Relaxed structures from a DFT study of these cases:
- MoCl5 adsorbed on a full inhibitor layer of bis(dimethylamino)dimethylsilane (bound by SiMe2(NMe2)2 + H* → SiC4H12N* + C2H7N; 3.1 per nm²) on amorphous Ta2O5 with 4.7 OH per nm²
- the reaction MoCl5 → MoCl4* + Cl* at a full inhibitor layer of bis(dimethylamino)dimethylsilane (bound by SiMe2(NMe2)2 + H* → SiC4H12N* + C2H7N; 3.1 per nm²) on amorphous Ta2O5 with 4.7 OH per nm²
- the reaction O-H* + MoCl5 → O-MoCl4* + HCl at a full inhibitor layer of bis(dimethylamino)dimethylsilane (bound by SiMe2(NMe2)2 + H* → SiC4H12N* + C2H7N; 3.1 per nm²) on amorphous Ta2O5 with 4.7 OH per nm²
- the reaction O-[C4H12NSi]* + MoCl5 → O-MoCl4* + [C4H12NSi]Cl at a full inhibitor layer of bis(dimethylamino)dimethylsilane (bound by SiMe2(NMe2)2 + H* → SiC4H12N* + C2H7N; 3.1 per nm²) on amorphous Ta2O5 with 4.7 OH per nm²
- MoCl5 adsorbed on a full inhibitor layer of bis(dimethylamino)dimethylsilane (bound by SiMe2(NMe2)2 + H* → SiC4H12N* + C2H7N; 3.1 per nm²), less one molecule per cell, on amorphous Ta2O5 with 4.7 OH per nm²
- the reaction O-H* + MoCl5 → O-MoCl4* + HCl at a full inhibitor layer of bis(dimethylamino)dimethylsilane (bound by SiMe2(NMe2)2 + H* → SiC4H12N* + C2H7N; 3.1 per nm²), less one molecule per cell, on amorphous Ta2O5 with 4.7 OH per nm²
- the reaction O-[C4H12NSi]* + MoCl5 → O-MoCl4* + [C4H12NSi]Cl at a full inhibitor layer of bis(dimethylamino)dimethylsilane (bound by SiMe2(NMe2)2 + H* → SiC4H12N* + C2H7N; 3.1 per nm²), less one molecule per cell, on amorphous Ta2O5 with 4.7 OH per nm²

They can include metastable forms and reference structures, such as a clean host or a free molecule. Learned potentials proposed many of the starting structures, and made any amorphous part.

A slab (C16Cl5H56MoN4O66Si4Ta24, net moment 1 μB), relaxed in r2SCAN+rVV10 with the first 49 atoms held:
176
Lattice="11.1278 0 0 -0.443 11.4116 0 0 0 32.5" pbc="T T F"
H 3.724 9.519 6
H 2.882 7.387 6.176
O 2.842 9.295 6.318
O 2.924 6.495 6.567
H 0.595 9.244 6.573
H 1.854 0.684 7.546
O 0.745 9.534 7.479
H 6.773 5.905 7.679
O 9.882 7.999 7.74
O 7.698 6.181 7.752
O 4.599 10.291 7.785
O 2.536 0.328 8.125
O 4.84 5.154 8.054
Ta 2.679 9.712 8.248
Ta 3.183 6.081 8.387
O 7.596 0.341 8.471
O 9.711 10.951 8.577
H 5.228 4.593 8.747
O 1.61 5.16 8.701
O 10.525 2.332 8.774
O 10.202 5.142 8.752
Ta 9.133 6.652 8.841
O 3.209 7.957 8.753
Ta 5.841 0.005 9.033
O 1.934 2.64 8.963
Ta 10.502 9.309 9.037
O 4.866 1.625 9.154
Ta 9.224 1.087 9.33
Ta 0.371 3.85 9.551
O 7.918 2.576 9.663
O 1.227 9.525 9.707
Ta 3.028 1.444 9.814
O 8.508 8.423 9.819
O 3.427 10.754 9.916
O -0.254 7.551 10.129
O 3.652 5.793 10.381
O 8.093 5.995 10.474
O 5.946 4.169 10.618
O 5.814 10.594 10.649
Ta 7.89 4.029 10.814
O 9.86 3.814 10.904
O 9.649 0.663 11.041
O 5.704 8.032 10.97
O 10.435 9.963 11.014
O 1.763 1.004 11.234
O 3.557 2.826 11.165
O 1.224 3.877 11.188
Ta 7.494 7.897 11.373
O 2.809 8.551 11.393
Ta 4.333 4.614 11.549
Ta 0.814 8.465 11.536
Ta 4.383 9.508 11.613
Ta 0.228 0.011 12.217
O 1.285 6.751 12.388
O 7.752 9.399 12.447
O 3.796 11.216 12.511
O -0.046 2.032 12.557
O 8.009 3.54 12.591
Ta 1.946 2.717 12.722
O 1.019 10.008 12.697
O 10.307 8.093 12.792
O 5.394 5.531 12.852
Ta 10.053 3.609 12.979
O 2.941 4.611 12.974
O 9.997 5.452 12.965
O 7.733 6.821 12.985
O 4.792 8.961 13.342
O 9.72 11.099 13.694
O 1.627 0.871 13.756
O 3.529 2.321 13.757
O 0.801 3.922 13.831
Ta 1.748 5.897 13.96
Ta 3.491 0.368 14.08
Ta 9.663 6.988 14.114
Ta 8.204 10.147 14.172
O 6.73 11.27 14.192
Ta 6.524 5.927 14.301
O 2.996 7.139 14.459
O 9.414 3.163 14.73
O 8.616 8.433 14.937
O 0.175 6.57 14.97
O 2.899 10.08 14.985
O 8.338 5.646 15.139
O 6.274 4.235 15.186
Ta 4.126 8.621 15.224
O 5.62 7.154 15.261
O 4.86 0.795 15.425
H 2.968 4.046 15.627
H 0.032 9.854 15.594
Ta 7.971 3.651 15.844
O 2.442 4.831 15.831
H 10.906 1.44 15.867
O 5.501 9.711 15.977
Ta 6.493 0.15 16.071
O 7.371 1.928 16.164
O 8.165 10.791 16.184
C -0.282 9.752 16.637
H 2.83 5.27 16.679
H 10.551 8.718 16.814
C 10.708 1.257 16.926
O 3.433 8.101 16.926
H 5.353 5.96 17.095
Si 9.528 10.98 17.116
H 0.607 9.951 17.244
H 10.056 2.047 17.296
H 4.87 4.274 17.325
H 10.231 6.53 17.369
H 0.537 1.332 17.452
H 3.562 1.852 17.479
O 8.38 4.134 17.602
H 8.585 7.035 17.715
C 4.903 5.261 17.797
H 3.124 0.205 17.903
O 6.123 0.182 17.957
N 3.545 5.698 18.139
C 9.484 6.608 18.167
H 7.598 9.305 18.204
C 3.487 1.152 18.316
H 0.273 3.98 18.279
Si 3.4 7.439 18.41
H 6.313 3.041 18.659
H 2.76 3.821 18.692
H 5.536 5.187 18.686
H 0.973 7.262 18.713
H 5.774 7.891 18.738
Si 9.197 4.905 18.84
N 9.005 10.749 18.756
H 9.863 7.301 18.92
H 2.751 1.535 19.026
Si 5.167 0.914 19.085
C 2.987 4.791 19.142
C 8.033 9.74 19.104
C 10.746 3.953 19.153
C 1.781 7.767 19.246
H 1.565 8.837 19.226
C 4.873 8.118 19.312
H 10.543 2.905 19.379
H 4.806 9.209 19.367
C 6.093 2.449 19.546
H 10.881 0.633 19.572
H 2.07 5.192 19.565
H 8.489 8.94 19.704
H 7.215 10.167 19.69
H 7.247 6.676 19.752
C 9.68 11.328 19.891
H 7.061 2.17 19.969
H 0.146 4.372 20.011
H 3.701 4.617 19.956
H 2.486 10.891 20.191
H 5.572 3.063 20.281
N 8.307 4.959 20.311
H 1.768 7.437 20.288
H 4.988 7.721 20.322
H 9.415 0.441 20.548
H 10.173 10.558 20.501
N 4.505 11.367 20.519
C 7.338 5.989 20.591
H 6.345 5.562 20.798
C 3.254 10.787 20.956
H 6.906 0.303 21.197
H 9.216 3.28 21.197
H 3.374 9.72 21.18
C 8.511 4.073 21.442
H 7.624 6.567 21.482
C 5.546 11.215 21.509
Cl 1.944 2.59 21.575
H 5.771 10.152 21.679
H 7.562 3.62 21.755
H 2.899 11.281 21.869
H 8.912 4.626 22.298
H 5.68 0.237 22.469
Cl 0.868 5.491 22.509
Cl 4.03 6.019 22.457
Cl 4.772 2.946 23.047
Mo 2.778 4.192 22.961
Cl 2.283 3.869 25.097

A slab (C16Cl5H56MoN4O66Si4Ta24, net moment 1 μB), relaxed in r2SCAN+rVV10 with the first 49 atoms held:
176
Lattice="11.1278 0 0 -0.443 11.4116 0 0 0 32.5" pbc="T T F"
H 3.724 9.519 6
H 2.882 7.387 6.176
O 2.842 9.295 6.318
O 2.924 6.495 6.567
H 0.595 9.244 6.573
H 1.854 0.684 7.546
O 0.745 9.534 7.479
H 6.773 5.905 7.679
O 9.882 7.999 7.74
O 7.698 6.181 7.752
O 4.599 10.291 7.785
O 2.536 0.328 8.125
O 4.84 5.154 8.054
Ta 2.679 9.712 8.248
Ta 3.183 6.081 8.387
O 7.596 0.341 8.471
O 9.711 10.951 8.577
H 5.228 4.593 8.747
O 1.61 5.16 8.701
O 10.525 2.332 8.774
O 10.202 5.142 8.752
Ta 9.133 6.652 8.841
O 3.209 7.957 8.753
Ta 5.841 0.005 9.033
O 1.934 2.64 8.963
Ta 10.502 9.309 9.037
O 4.866 1.625 9.154
Ta 9.224 1.087 9.33
Ta 0.371 3.85 9.551
O 7.918 2.576 9.663
O 1.227 9.525 9.707
Ta 3.028 1.444 9.814
O 8.508 8.423 9.819
O 3.427 10.754 9.916
O -0.254 7.551 10.129
O 3.652 5.793 10.381
O 8.093 5.995 10.474
O 5.946 4.169 10.618
O 5.814 10.594 10.649
Ta 7.89 4.029 10.814
O 9.86 3.814 10.904
O 9.649 0.663 11.041
O 5.704 8.032 10.97
O 10.435 9.963 11.014
O 1.763 1.004 11.234
O 3.557 2.826 11.165
O 1.224 3.877 11.188
Ta 7.494 7.897 11.373
O 2.809 8.551 11.393
Ta 4.335 4.615 11.548
Ta 0.817 8.465 11.533
Ta 4.384 9.506 11.623
Ta 0.221 0.009 12.221
O 1.287 6.742 12.372
O -0.047 2.03 12.546
O 7.749 9.393 12.462
O 3.785 11.203 12.521
O 8.006 3.539 12.592
Ta 1.946 2.713 12.718
O 1.017 10.009 12.699
O 10.309 8.089 12.78
O 9.996 5.448 12.95
O 5.386 5.545 12.851
Ta 10.057 3.603 12.973
O 2.94 4.601 12.966
O 7.732 6.822 12.982
O 4.791 8.957 13.355
O 3.529 2.302 13.742
O 9.707 11.098 13.699
O 1.608 0.87 13.765
O 0.794 3.923 13.823
Ta 1.752 5.893 13.945
Ta 3.462 0.35 14.085
Ta 9.666 6.981 14.096
Ta 8.198 10.141 14.187
O 6.713 11.254 14.204
Ta 6.515 5.936 14.304
O 2.983 7.154 14.441
O 9.421 3.145 14.721
O 8.632 8.426 14.939
O 0.182 6.571 14.951
O 2.88 10.061 14.995
O 8.337 5.633 15.115
O 6.243 4.251 15.185
Ta 4.111 8.606 15.237
O 5.62 7.159 15.277
O 4.808 0.788 15.449
H 3.223 4.114 15.483
O 2.576 4.789 15.733
H 0.029 10.045 15.661
Ta 7.95 3.635 15.805
O 5.459 9.719 16.015
Ta 6.454 0.148 16.067
O 7.35 1.918 16.106
O 8.114 10.751 16.214
H 10.629 1.597 16.287
H 10.931 4.531 16.425
H 2.838 5.185 16.648
H 10.623 8.748 16.746
C -0.293 9.815 16.682
O 3.449 8.044 16.939
H 5.268 5.831 17.155
Si 9.412 10.884 17.237
C 10.463 1.226 17.303
H 8.966 7.076 17.275
H 0.567 10.018 17.328
H 4.788 4.158 17.47
C -0.003 4.65 17.492
O 8.37 4.111 17.556
H 0.684 5.491 17.588
H 3.623 1.932 17.722
H 0.291 1.29 17.831
H 9.748 1.883 17.803
H 0.519 3.752 17.818
C 4.797 5.172 17.883
O 6.174 0.259 17.961
H 3.232 0.265 18.097
N 3.422 5.619 18.154
H 7.256 9.253 18.201
C 8.957 6.722 18.308
Si 9.546 4.969 18.404
Si 3.326 7.371 18.414
C 3.604 1.199 18.533
H 7.921 6.794 18.645
H 0.856 7.434 18.571
H 5.403 5.156 18.797
N 8.872 10.426 18.826
H 6.387 3.133 18.892
H 2.743 3.754 18.855
H 9.561 7.401 18.912
H 5.699 7.539 19.03
C 7.69 9.655 19.116
Si 5.327 0.934 19.196
C 2.85 4.779 19.215
C 1.688 7.792 19.179
H 1.592 8.879 19.242
H 2.899 1.535 19.296
C 4.767 7.93 19.441
H 4.847 9.019 19.435
H 1.871 5.138 19.523
H 6.918 10.264 19.602
C 6.271 2.44 19.724
H 10.535 11.348 19.718
H 0.04 3.047 19.762
H 7.927 8.827 19.794
H 7.285 2.16 20.025
N 9.65 4.478 20.038
C 9.634 10.8 19.995
H 3.499 4.763 20.097
H 2.842 10.548 20.109
H 1.588 7.389 20.189
C 10.492 3.409 20.535
H 4.683 7.59 20.476
H 5.806 2.963 20.564
H 9.934 9.913 20.568
N 4.745 11.295 20.588
H 9.49 0.028 20.669
H 8.113 5.772 20.673
H 9.892 2.557 20.889
C 3.49 10.686 20.971
C 8.745 4.973 21.062
H 7.05 0.412 21.416
H -0.028 3.757 21.38
H 8.087 4.179 21.436
H 3.662 9.707 21.431
H 2.961 11.308 21.709
C 5.665 11.36 21.705
H 9.309 5.367 21.916
Cl 2.702 2.553 22.109
H 5.878 10.352 22.081
Cl 5.23 5.527 22.332
H 5.682 0.535 22.533
Cl 1.992 5.691 22.627
Mo 3.683 4.196 23.311
Cl 5.405 2.74 23.933
Cl 3.156 4.55 25.45

A slab (C16Cl5H56MoN4O66Si4Ta24, net moment 1 μB), relaxed in r2SCAN+rVV10 with the first 49 atoms held:
176
Lattice="11.1278 0 0 -0.443 11.4116 0 0 0 32.5" pbc="T T F"
H 3.724 9.519 6
H 2.882 7.387 6.176
O 2.842 9.295 6.318
O 2.924 6.495 6.567
H 0.595 9.244 6.573
H 1.854 0.684 7.546
O 0.745 9.534 7.479
H 6.773 5.905 7.679
O 9.882 7.999 7.74
O 7.698 6.181 7.752
O 4.599 10.291 7.785
O 2.536 0.328 8.125
O 4.84 5.154 8.054
Ta 2.679 9.712 8.248
Ta 3.183 6.081 8.387
O 7.596 0.341 8.471
O 9.711 10.951 8.577
H 5.228 4.593 8.747
O 1.61 5.16 8.701
O 10.525 2.332 8.774
O 10.202 5.142 8.752
Ta 9.133 6.652 8.841
O 3.209 7.957 8.753
Ta 5.841 0.005 9.033
O 1.934 2.64 8.963
Ta 10.502 9.309 9.037
O 4.866 1.625 9.154
Ta 9.224 1.087 9.33
Ta 0.371 3.85 9.551
O 7.918 2.576 9.663
O 1.227 9.525 9.707
Ta 3.028 1.444 9.814
O 8.508 8.423 9.819
O 3.427 10.754 9.916
O -0.254 7.551 10.129
O 3.652 5.793 10.381
O 8.093 5.995 10.474
O 5.946 4.169 10.618
O 5.814 10.594 10.649
Ta 7.89 4.029 10.814
O 9.86 3.814 10.904
O 9.649 0.663 11.041
O 5.704 8.032 10.97
O 10.435 9.963 11.014
O 1.763 1.004 11.234
O 3.557 2.826 11.165
O 1.224 3.877 11.188
Ta 7.494 7.897 11.373
O 2.809 8.551 11.393
Ta 4.335 4.614 11.547
Ta 0.817 8.465 11.532
Ta 4.384 9.507 11.622
Ta 0.222 0.009 12.222
O 1.288 6.741 12.368
O -0.046 2.03 12.548
O 7.744 9.395 12.462
O 3.786 11.204 12.523
O 8.006 3.539 12.591
Ta 1.946 2.715 12.72
O 1.016 10.007 12.7
O 10.306 8.088 12.775
O 5.388 5.534 12.856
Ta 10.055 3.603 12.973
O 2.938 4.603 12.963
O 9.994 5.447 12.952
O 7.729 6.821 12.983
O 4.794 8.958 13.353
O 3.531 2.305 13.741
O 9.707 11.095 13.699
O 1.611 0.87 13.765
O 0.793 3.925 13.824
Ta 1.753 5.897 13.944
Ta 3.465 0.354 14.088
Ta 9.663 6.984 14.095
Ta 8.193 10.144 14.186
O 6.722 11.274 14.208
Ta 6.517 5.931 14.308
O 2.979 7.163 14.442
O 9.417 3.139 14.72
O 0.184 6.579 14.945
O 8.63 8.427 14.936
O 2.886 10.064 14.995
O 8.341 5.634 15.12
O 6.25 4.249 15.198
Ta 4.117 8.609 15.236
O 5.618 7.153 15.276
O 4.809 0.794 15.455
H 3.255 4.13 15.47
H 0.023 9.992 15.635
O 2.599 4.795 15.723
Ta 7.96 3.635 15.816
O 5.474 9.72 15.997
Ta 6.454 0.153 16.073
O 7.356 1.92 16.133
H 10.67 1.542 16.236
O 8.12 10.742 16.217
H 10.918 4.544 16.365
H 2.863 5.203 16.63
H 10.63 8.712 16.746
C -0.284 9.778 16.663
O 3.463 8.06 16.945
H 5.301 5.842 17.196
Si 9.431 10.86 17.218
C 10.495 1.197 17.259
H 0.586 9.989 17.293
C 0.017 4.664 17.425
H 8.937 7.079 17.37
H 4.789 4.17 17.466
H 0.697 5.512 17.503
O 8.406 4.114 17.56
H 9.78 1.869 17.736
H 0.56 3.772 17.732
H 0.32 1.267 17.792
H 3.636 1.936 17.792
C 4.804 5.175 17.9
O 6.166 0.232 17.964
N 3.43 5.636 18.148
H 3.237 0.29 18.243
H 7.235 9.298 18.232
Si 9.601 4.952 18.405
C 8.991 6.701 18.394
Si 3.342 7.384 18.42
C 3.644 1.231 18.627
H 0.869 7.454 18.586
H 6.446 3.143 18.788
H 2.662 3.773 18.753
H 5.388 5.131 18.827
H 7.975 6.746 18.793
N 8.913 10.4 18.821
H 9.619 7.375 18.979
H 5.71 7.535 19.077
C 7.712 9.675 19.137
Si 5.392 0.965 19.219
C 2.811 4.774 19.163
C 1.706 7.819 19.184
H 1.617 8.907 19.231
H 2.99 1.605 19.417
H 4.869 9.041 19.409
H 1.843 5.159 19.474
C 4.775 7.954 19.454
C 6.386 2.468 19.64
H 0.025 2.868 19.578
H 6.976 10.309 19.653
H 10.635 11.252 19.672
H 7.934 8.834 19.804
H 7.418 2.183 19.868
N 9.789 4.41 20.016
H 3.451 4.673 20.046
C 9.756 10.674 19.961
H 1.605 7.434 20.202
H 2.999 10.526 20.222
C 10.487 3.191 20.378
H 10.095 9.742 20.433
H 5.976 3.008 20.495
H 4.673 7.66 20.502
H 9.787 2.368 20.589
H 9.213 11.247 20.725
N 4.868 11.386 20.658
H 8.462 5.824 20.843
C 8.974 4.901 21.114
C 3.641 10.735 21.075
H -0.034 3.35 21.276
H 8.213 4.17 21.415
H 7.149 0.621 21.456
H 3.861 9.79 21.58
C 6.22 0.151 21.775
H 3.085 11.37 21.782
H 9.602 5.107 21.989
Cl 5.507 5.3 22.023
H 6.015 10.593 22.226
Cl 3.455 2.828 22.315
Cl 1.536 5.43 22.456
H 5.763 0.781 22.552
Mo 3.616 5.005 23.245
Cl 3.765 7.247 23.878
Cl 3.831 4.233 25.316

A slab (C16H56N4O66Si4Ta24), relaxed in r2SCAN+rVV10 with the first 49 atoms held:
170
Lattice="11.1278 0 0 -0.443 11.4116 0 0 0 30" pbc="T T F"
H 3.724 9.519 6
H 2.882 7.387 6.176
O 2.842 9.295 6.318
O 2.924 6.495 6.567
H 0.595 9.244 6.573
H 1.854 0.684 7.546
O 0.745 9.534 7.479
H 6.773 5.905 7.679
O 9.882 7.999 7.74
O 7.698 6.181 7.752
O 4.599 10.291 7.785
O 2.536 0.328 8.125
O 4.84 5.154 8.054
Ta 2.679 9.712 8.248
Ta 3.183 6.081 8.387
O 7.596 0.341 8.471
O 9.711 10.951 8.577
H 5.228 4.593 8.747
O 1.61 5.16 8.701
O 10.525 2.332 8.774
O 10.202 5.142 8.752
Ta 9.133 6.652 8.841
O 3.209 7.957 8.753
Ta 5.841 0.005 9.033
O 1.934 2.64 8.963
Ta 10.502 9.309 9.037
O 4.866 1.625 9.154
Ta 9.224 1.087 9.33
Ta 0.371 3.85 9.551
O 7.918 2.576 9.663
O 1.227 9.525 9.707
Ta 3.028 1.444 9.814
O 8.508 8.423 9.819
O 3.427 10.754 9.916
O -0.254 7.551 10.129
O 3.652 5.793 10.381
O 8.093 5.995 10.474
O 5.946 4.169 10.618
O 5.814 10.594 10.649
Ta 7.89 4.029 10.814
O 9.86 3.814 10.904
O 9.649 0.663 11.041
O 5.704 8.032 10.97
O 10.435 9.963 11.014
O 1.763 1.004 11.234
O 3.557 2.826 11.165
O 1.224 3.877 11.188
Ta 7.494 7.897 11.373
O 2.809 8.551 11.393
Ta 0.812 8.468 11.535
Ta 4.332 4.614 11.553
Ta 4.382 9.506 11.613
Ta 0.227 0.012 12.215
O 1.289 6.763 12.399
O 7.741 9.397 12.45
O 3.803 11.207 12.522
O -0.043 2.033 12.555
O 8.008 3.537 12.592
Ta 1.949 2.716 12.721
O 1.013 10.006 12.702
O 10.295 8.088 12.773
O 5.395 5.517 12.865
Ta 10.048 3.602 12.981
O 2.937 4.611 12.979
O 9.999 5.444 12.964
O 7.727 6.815 12.985
O 4.783 8.939 13.341
O 3.541 2.314 13.741
O 9.709 11.108 13.68
O 1.63 0.872 13.762
O 0.799 3.92 13.828
Ta 1.731 5.891 13.966
Ta 3.493 0.369 14.088
Ta 9.652 6.99 14.102
Ta 8.2 10.154 14.173
O 6.725 11.284 14.186
Ta 6.523 5.922 14.314
O 2.994 7.105 14.506
O 9.416 3.156 14.737
O 8.614 8.435 14.929
O 0.163 6.588 14.958
O 2.898 10.067 14.977
O 8.344 5.643 15.144
O 6.271 4.249 15.227
Ta 4.126 8.614 15.219
O 5.628 7.152 15.274
H 0.04 9.993 15.432
O 4.835 0.789 15.461
H 2.816 4.03 15.72
Ta 7.976 3.649 15.857
O 2.292 4.827 15.874
O 5.501 9.715 15.949
Ta 6.498 0.148 16.06
O 7.363 1.929 16.149
H 10.684 1.617 16.178
O 8.165 10.791 16.165
C -0.228 9.823 16.478
H 10.69 8.759 16.603
H 2.634 5.281 16.734
H 5.11 5.947 17.048
O 3.479 8.135 16.961
H 0.677 10.039 17.057
Si 9.519 10.899 17.132
C 10.562 1.24 17.197
H 4.601 4.276 17.293
H 10.114 6.514 17.5
O 8.401 4.087 17.619
H 0.077 5.15 17.612
H 3.175 11.291 17.583
H 0.41 1.303 17.686
H 9.865 1.89 17.731
C 4.671 5.259 17.769
H 7.667 8.978 17.926
O 6.248 0.116 17.958
N 3.337 5.734 18.165
C 10.519 5.772 18.194
H 2.972 1.371 18.31
Si 3.356 7.488 18.437
C 3.2 0.303 18.496
H 5.341 5.17 18.63
H 0.962 8.105 18.615
N 9.036 10.367 18.706
H 1.8 11.216 18.691
H 5.306 2.888 18.757
H 9.061 8.243 18.752
C 8.353 9.087 18.768
H 2.746 3.856 18.903
Si 9.131 4.805 18.938
H 5.747 7.907 18.858
H -0.039 6.302 18.956
H 7.395 6.518 18.981
H 0.42 3.374 19.1
C 2.821 4.895 19.244
H 6.969 2.718 19.3
C 1.823 8.099 19.282
Si 5.762 0.578 19.445
C 4.834 7.965 19.449
C 5.938 2.429 19.518
H 1.83 5.224 19.545
N 4.098 0.094 19.618
H 2.034 9.133 19.57
H 10.995 0.021 19.695
C 7.817 5.846 19.73
H 4.7 9.007 19.748
H 7.772 9.008 19.693
C 9.976 10.512 19.801
H 10.688 9.674 19.86
C -0.075 3.117 20.034
H 11.007 2.023 20.093
N 9.728 3.696 20.098
H 3.481 4.901 20.125
H 6.998 5.241 20.123
H 1.57 7.553 20.193
H 4.963 7.357 20.349
H 5.656 2.841 20.491
H 8.214 6.457 20.544
H 7.39 11.296 20.469
H 9.449 10.557 20.764
C 6.349 11.234 20.794
C 3.457 0.412 20.881
H 3.114 1.461 20.938
H 0.554 3.464 20.868
H 6.116 10.186 20.987
H 2.134 11.187 21.034
H 8.826 2.146 21.216
C 8.998 3.23 21.259
H 8.029 3.72 21.338
H 4.141 0.237 21.714
H 6.695 0.377 21.731
H 9.559 3.44 22.18

A slab (C16H56N4O66Si4Ta24), relaxed in r2SCAN+rVV10 with the first 49 atoms held:
170
Lattice="11.1278 0 0 -0.443 11.4116 0 0 0 30" pbc="T T F"
H 3.724 9.519 6
H 2.882 7.387 6.176
O 2.842 9.295 6.318
O 2.924 6.495 6.567
H 0.595 9.244 6.573
H 1.854 0.684 7.546
O 0.745 9.534 7.479
H 6.773 5.905 7.679
O 9.882 7.999 7.74
O 7.698 6.181 7.752
O 4.599 10.291 7.785
O 2.536 0.328 8.125
O 4.84 5.154 8.054
Ta 2.679 9.712 8.248
Ta 3.183 6.081 8.387
O 7.596 0.341 8.471
O 9.711 10.951 8.577
H 5.228 4.593 8.747
O 1.61 5.16 8.701
O 10.525 2.332 8.774
O 10.202 5.142 8.752
Ta 9.133 6.652 8.841
O 3.209 7.957 8.753
Ta 5.841 0.005 9.033
O 1.934 2.64 8.963
Ta 10.502 9.309 9.037
O 4.866 1.625 9.154
Ta 9.224 1.087 9.33
Ta 0.371 3.85 9.551
O 7.918 2.576 9.663
O 1.227 9.525 9.707
Ta 3.028 1.444 9.814
O 8.508 8.423 9.819
O 3.427 10.754 9.916
O -0.254 7.551 10.129
O 3.652 5.793 10.381
O 8.093 5.995 10.474
O 5.946 4.169 10.618
O 5.814 10.594 10.649
Ta 7.89 4.029 10.814
O 9.86 3.814 10.904
O 9.649 0.663 11.041
O 5.704 8.032 10.97
O 10.435 9.963 11.014
O 1.763 1.004 11.234
O 3.557 2.826 11.165
O 1.224 3.877 11.188
Ta 7.494 7.897 11.373
O 2.809 8.551 11.393
Ta 4.337 4.615 11.547
Ta 0.816 8.475 11.532
Ta 4.385 9.502 11.641
Ta 0.221 0.014 12.217
O 1.313 6.764 12.395
O 7.74 9.396 12.452
O 3.805 11.223 12.535
O -0.042 2.039 12.551
O 8.007 3.527 12.588
Ta 1.942 2.712 12.71
O 1.005 10.003 12.706
O 10.308 8.083 12.784
O 2.916 4.609 12.911
O 9.985 5.45 12.94
O 5.379 5.496 12.901
Ta 10.047 3.607 12.975
O 7.706 6.816 12.99
O 4.749 8.938 13.376
O 1.631 0.865 13.743
O 9.681 11.129 13.662
O 3.497 2.354 13.818
O 0.802 3.924 13.837
Ta 1.741 5.877 13.943
Ta 3.491 0.366 14.104
Ta 9.651 6.979 14.1
Ta 8.19 10.154 14.183
O 6.699 11.252 14.213
Ta 6.504 5.938 14.345
O 2.971 7.087 14.58
O 9.412 3.156 14.719
O 0.17 6.522 14.936
O 8.594 8.421 14.918
O 2.899 10.082 14.992
O 8.334 5.641 15.119
H 3.186 3.784 15.164
H -0.167 9.865 15.215
O 6.258 4.28 15.287
O 5.586 7.143 15.331
Ta 4.103 8.602 15.301
O 4.849 0.8 15.453
O 2.801 4.584 15.586
Ta 7.99 3.653 15.856
H 3.555 5.079 15.933
O 5.461 9.729 16.042
Ta 6.49 0.157 16.098
H 10.846 1.563 16.063
O 7.389 1.934 16.162
O 8.168 10.787 16.177
C -0.212 9.843 16.305
H -0.248 8.801 16.626
H 0.754 10.243 16.623
O 3.386 8.174 17.015
C 10.668 1.233 17.09
H 9.316 7.143 17.108
Si 9.578 10.903 17.078
H 10.772 6.157 17.271
O 8.6 4.152 17.541
H 0.499 1.282 17.615
H 3.949 1.614 17.6
H 9.983 1.934 17.569
C 9.942 6.6 17.823
O 6.2 0.274 17.987
H 3.208 5.781 18.022
H 3.485 3.255 18.052
H 7.636 9.125 18.054
H 1.541 5.232 18.195
H 6.803 6.471 18.267
C 3.806 2.284 18.448
H 2.756 10.811 18.39
H 10.364 7.332 18.512
Si 3.048 8.383 18.61
H 1.192 10.003 18.575
Si 8.902 5.339 18.687
C 2.353 5.766 18.703
N 9.151 10.442 18.679
H -0.011 3.682 18.828
C 2.223 10.018 18.922
C 8.175 9.414 18.958
H 2.977 1.896 19.066
N 1.976 7.115 19.072
H 5.417 8.911 19.125
N 5.042 2.424 19.195
C 7.243 6.005 19.154
Si 6.133 1.094 19.412
H 8.55 1.059 19.419
H 5.023 7.219 19.447
H 8.646 8.518 19.381
H 8 2.732 19.473
H 6.581 5.198 19.473
C 4.654 8.242 19.528
H 11.089 0.164 19.628
H 2.643 5.172 19.581
H 7.437 9.771 19.69
C 9.947 10.765 19.842
C 7.812 1.732 19.863
C 10.794 3.716 19.87
H 7.265 6.764 19.935
H 4.627 4.319 20.013
N 9.663 4.606 20.031
H 2.214 10.277 19.983
H 10.534 2.691 20.17
H 10.529 9.9 20.194
C 4.888 3.306 20.337
H 0.33 6.555 20.26
C 1.237 7.168 20.316
H 0.521 4.041 20.479
H 0.93 8.193 20.535
H 4.526 8.464 20.59
H 4.164 10.903 20.573
H 9.307 11.086 20.675
C 5.108 11.396 20.796
H 7.97 1.741 20.944
H 5.821 3.37 20.904
H 4.095 2.969 21.027
H 5.838 10.626 21.05
H 1.828 6.801 21.173
C 9.214 4.702 21.401
H 8.339 5.346 21.481
H 5.404 0.601 21.689
H 8.948 3.715 21.804
H 10.001 5.119 22.046
